Relaxed structures: Fm-3m SrF2(111) on P63/mmc InSe(0001)

7 cells of SrF2(111) on 7 of InSe(0001), with [3-2-1] along [5-4-10]; the film is strained by −1.4% and −1.4% in the plane and +1.4% along its normal. The learned potential PET-MAD placed the film on the substrate, for up to three pairs of terminations. DFT then relaxed up to 6 Å on each side of the interface, with the rest of the substrate held and the rest of the film rigid, and the same atoms of each slab alone.

The interface (84 F, 42 In, 42 Se and 42 Sr atoms), relaxed in r2SCAN+rVV10:
210
Lattice="-2.0128 10.4589 0 -8.0513 -6.9726 0 0 0 57.6" pbc="T T F"
Se -8.045 -4.643 6.983
Se -6.032 -1.156 6.983
Se -2.006 -1.156 6.983
Se -8.045 2.33 6.983
Se -4.019 2.33 6.983
Se -6.032 5.816 6.983
Se -2.006 5.816 6.983
In -8.045 -2.317 8.252
In -4.02 -2.317 8.252
In -6.033 1.17 8.252
In -2.007 1.17 8.252
In -8.045 4.656 8.252
In -4.02 4.656 8.252
In -2.007 8.142 8.252
In -8.051 -2.324 11.05
In -4.026 -2.324 11.05
In -6.038 1.162 11.05
In -2.013 1.162 11.05
In -8.051 4.648 11.05
In -4.026 4.648 11.05
In -2.013 8.135 11.05
Se -8.051 -4.648 12.318
Se -6.038 -1.162 12.318
Se -2.013 -1.162 12.318
Se -8.051 2.324 12.318
Se -4.026 2.324 12.318
Se -6.038 5.811 12.318
Se -2.013 5.811 12.318
Se -8.051 -2.324 15.447
Se -4.026 -2.324 15.447
Se -6.038 1.162 15.447
Se -2.013 1.162 15.447
Se -8.051 4.648 15.447
Se -4.026 4.648 15.447
Se -2.013 8.135 15.447
In -8.051 -4.648 16.714
In -6.038 -1.162 16.714
In -2.013 -1.162 16.714
In -8.051 2.324 16.714
In -4.026 2.324 16.714
In -6.038 5.811 16.714
In -2.013 5.811 16.714
In -8.051 -4.648 19.506
In -6.038 -1.162 19.506
In -2.013 -1.162 19.506
In -8.051 2.324 19.506
In -4.026 2.324 19.506
In -6.038 5.811 19.506
In -2.013 5.811 19.506
Se -8.051 -2.324 20.773
Se -4.026 -2.324 20.773
Se -6.038 1.162 20.773
Se -2.013 1.162 20.773
Se -8.051 4.648 20.773
Se -4.026 4.648 20.773
Se -2.013 8.135 20.773
Se -8.051 -4.648 23.902
Se -6.038 -1.162 23.902
Se -2.013 -1.162 23.902
Se -8.051 2.324 23.902
Se -4.026 2.324 23.902
Se -6.038 5.811 23.902
Se -2.013 5.811 23.902
In -8.047 -2.327 25.165
In -4.026 -2.32 25.169
In -6.039 1.161 25.169
In -2.016 1.163 25.17
In -8.051 4.649 25.175
In -4.032 4.647 25.162
In -2.011 8.139 25.165
In -8.034 -2.342 27.956
In -4.017 -2.31 27.96
In -6.04 1.15 27.962
In -2.024 1.164 27.964
In -8.056 4.645 27.978
In -4.051 4.637 27.95
In -2.005 8.145 27.957
Se -8.068 -4.664 29.237
Se -6.037 -1.171 29.239
Se -1.996 -1.155 29.233
Se -8.032 2.317 29.239
Se -4.044 2.321 29.234
Se -6.047 5.838 29.224
Se -2.016 5.794 29.177
F -6.864 -3.423 32.047
F -6.303 0.552 32.049
F -3.167 -1.967 32.074
F -2.55 2.029 32.059
F -9.498 3.033 32.054
F -5.714 4.485 32.076
F -1.991 6.028 32.182
Sr -8.314 -5.263 32.88
Sr -4.58 -3.792 32.893
Sr -7.728 -1.281 32.916
Sr -4.008 0.209 32.898
Sr -7.181 2.691 32.887
Sr -3.427 4.18 32.924
Sr -2.871 8.188 32.921
F -5.439 -1.62 33.775
F -1.712 -0.117 33.772
F -8.603 0.888 33.777
F -4.871 2.353 33.775
F -1.113 3.849 33.775
F -8.035 4.851 33.758
F -4.311 6.342 33.78
F -8.315 -5.273 35.395
F -4.585 -3.78 35.397
F -7.742 -1.282 35.403
F -4.006 0.207 35.398
F -7.168 2.702 35.397
F -3.428 4.189 35.405
F -2.86 8.179 35.404
Sr -5.442 -1.619 36.263
Sr -1.707 -0.118 36.262
Sr -8.608 0.875 36.264
Sr -4.873 2.364 36.263
Sr -1.128 3.859 36.265
Sr -8.034 4.855 36.259
Sr -4.298 6.35 36.267
F -6.883 -3.444 37.126
F -3.145 -1.95 37.126
F -6.308 0.54 37.126
F -2.57 2.035 37.126
F -9.471 3.031 37.126
F -5.733 4.525 37.126
F -1.995 6.019 37.126
F -5.444 -1.617 38.784
F -1.706 -0.122 38.784
F -8.607 0.874 38.784
F -4.869 2.368 38.784
F -1.131 3.862 38.784
F -8.032 4.858 38.784
F -4.294 6.352 38.784
Sr -6.882 -3.443 39.645
Sr -3.144 -1.949 39.645
Sr -6.307 0.542 39.645
Sr -2.569 2.036 39.645
Sr -9.47 3.032 39.645
Sr -5.732 4.526 39.645
Sr -1.994 6.02 39.645
F -8.321 -5.27 40.505
F -4.582 -3.776 40.505
F -7.746 -1.286 40.505
F -4.007 0.208 40.505
F -7.17 2.699 40.505
F -3.432 4.193 40.505
F -2.857 8.177 40.505
F -6.882 -3.443 42.163
F -3.144 -1.949 42.163
F -6.307 0.542 42.163
F -2.569 2.036 42.163
F -9.47 3.032 42.163
F -5.732 4.526 42.163
F -1.994 6.02 42.163
Sr -8.319 -5.269 43.024
Sr -4.581 -3.775 43.024
Sr -7.744 -1.285 43.024
Sr -4.006 0.209 43.024
Sr -7.169 2.7 43.024
Sr -3.431 4.194 43.024
Sr -2.856 8.178 43.024
F -5.445 -1.618 43.884
F -1.707 -0.124 43.884
F -8.608 0.872 43.884
F -4.87 2.367 43.884
F -1.132 3.861 43.884
F -8.033 4.857 43.884
F -4.295 6.351 43.884
F -8.32 -5.269 45.542
F -4.581 -3.775 45.542
F -7.745 -1.285 45.542
F -4.006 0.21 45.542
F -7.169 2.7 45.542
F -3.431 4.194 45.542
F -2.856 8.178 45.542
Sr -5.445 -1.617 46.405
Sr -1.707 -0.123 46.405
Sr -8.608 0.873 46.405
Sr -4.87 2.368 46.405
Sr -1.132 3.862 46.405
Sr -8.033 4.858 46.405
Sr -4.295 6.352 46.405
F -6.882 -3.443 47.271
F -3.144 -1.949 47.271
F -6.307 0.541 47.271
F -2.569 2.035 47.271
F -9.47 3.031 47.271
F -5.732 4.526 47.271
F -1.994 6.02 47.271
F -5.441 -1.619 48.898
F -1.703 -0.124 48.898
F -8.604 0.872 48.898
F -4.866 2.366 48.898
F -1.128 3.86 48.898
F -8.029 4.856 48.898
F -4.291 6.35 48.898
Sr -6.881 -3.445 49.765
Sr -3.143 -1.951 49.765
Sr -6.306 0.539 49.765
Sr -2.568 2.033 49.765
Sr -9.469 3.029 49.765
Sr -5.731 4.523 49.765
Sr -1.993 6.017 49.765
F -8.318 -5.271 50.617
F -4.58 -3.777 50.617
F -7.743 -1.287 50.617
F -4.005 0.208 50.617
F -7.168 2.698 50.617
F -3.429 4.192 50.617
F -2.854 8.176 50.617

The strained slab of Fm-3m SrF2(111) alone (84 F and 42 Sr atoms), relaxed in r2SCAN+rVV10:
126
Lattice="-2.0128 10.4589 0 -8.0513 -6.9726 0 0 0 32" pbc="T T F"
F -6.879 -3.444 6.716
F -3.141 -1.95 6.716
F -6.304 0.54 6.716
F -2.566 2.034 6.716
F -9.467 3.03 6.716
F -5.729 4.525 6.716
F -1.991 6.019 6.716
Sr -8.319 -5.27 7.568
Sr -4.58 -3.776 7.568
Sr -7.744 -1.286 7.568
Sr -4.005 0.208 7.568
Sr -7.168 2.699 7.568
Sr -3.43 4.193 7.568
Sr -2.855 8.177 7.568
F -5.443 -1.619 8.438
F -1.705 -0.125 8.438
F -8.606 0.871 8.438
F -4.868 2.365 8.438
F -1.13 3.86 8.438
F -8.031 4.856 8.438
F -4.293 6.35 8.438
F -8.319 -5.27 10.063
F -4.581 -3.776 10.063
F -7.744 -1.286 10.063
F -4.005 0.208 10.063
F -7.168 2.698 10.063
F -3.43 4.192 10.063
F -2.855 8.177 10.063
Sr -5.445 -1.618 10.93
Sr -1.707 -0.123 10.93
Sr -8.608 0.873 10.93
Sr -4.87 2.367 10.93
Sr -1.132 3.861 10.93
Sr -8.033 4.857 10.93
Sr -4.295 6.351 10.93
F -6.883 -3.444 11.793
F -3.145 -1.95 11.793
F -6.308 0.54 11.793
F -2.57 2.035 11.793
F -9.471 3.031 11.793
F -5.733 4.525 11.793
F -1.995 6.019 11.793
F -5.444 -1.617 13.451
F -1.706 -0.122 13.451
F -8.607 0.874 13.451
F -4.869 2.368 13.451
F -1.131 3.862 13.451
F -8.032 4.858 13.451
F -4.294 6.352 13.451
Sr -6.882 -3.443 14.312
Sr -3.144 -1.949 14.312
Sr -6.307 0.542 14.312
Sr -2.569 2.036 14.312
Sr -9.47 3.032 14.312
Sr -5.732 4.526 14.312
Sr -1.994 6.02 14.312
F -8.321 -5.27 15.172
F -4.582 -3.776 15.172
F -7.746 -1.286 15.172
F -4.007 0.208 15.172
F -7.17 2.699 15.172
F -3.432 4.193 15.172
F -2.857 8.177 15.172
F -6.882 -3.443 16.83
F -3.144 -1.949 16.83
F -6.307 0.542 16.83
F -2.569 2.036 16.83
F -9.47 3.032 16.83
F -5.732 4.526 16.83
F -1.994 6.02 16.83
Sr -8.319 -5.269 17.691
Sr -4.581 -3.775 17.691
Sr -7.744 -1.285 17.691
Sr -4.006 0.209 17.691
Sr -7.169 2.7 17.691
Sr -3.431 4.194 17.691
Sr -2.856 8.178 17.691
F -5.445 -1.618 18.551
F -1.707 -0.124 18.551
F -8.608 0.872 18.551
F -4.87 2.367 18.551
F -1.132 3.861 18.551
F -8.033 4.857 18.551
F -4.295 6.351 18.551
F -8.32 -5.269 20.209
F -4.581 -3.775 20.209
F -7.745 -1.285 20.209
F -4.006 0.21 20.209
F -7.169 2.7 20.209
F -3.431 4.194 20.209
F -2.856 8.178 20.209
Sr -5.445 -1.617 21.072
Sr -1.707 -0.123 21.072
Sr -8.608 0.873 21.072
Sr -4.87 2.368 21.072
Sr -1.132 3.862 21.072
Sr -8.033 4.858 21.072
Sr -4.295 6.352 21.072
F -6.882 -3.443 21.938
F -3.144 -1.949 21.938
F -6.307 0.541 21.938
F -2.569 2.035 21.938
F -9.47 3.031 21.938
F -5.732 4.526 21.938
F -1.994 6.02 21.938
F -5.441 -1.619 23.565
F -1.703 -0.124 23.565
F -8.604 0.872 23.565
F -4.866 2.366 23.565
F -1.128 3.86 23.565
F -8.029 4.856 23.565
F -4.291 6.35 23.565
Sr -6.881 -3.445 24.432
Sr -3.143 -1.951 24.432
Sr -6.306 0.539 24.432
Sr -2.568 2.033 24.432
Sr -9.469 3.029 24.432
Sr -5.731 4.523 24.432
Sr -1.993 6.017 24.432
F -8.318 -5.271 25.284
F -4.58 -3.777 25.284
F -7.743 -1.287 25.284
F -4.005 0.208 25.284
F -7.168 2.698 25.284
F -3.429 4.192 25.284
F -2.854 8.176 25.284
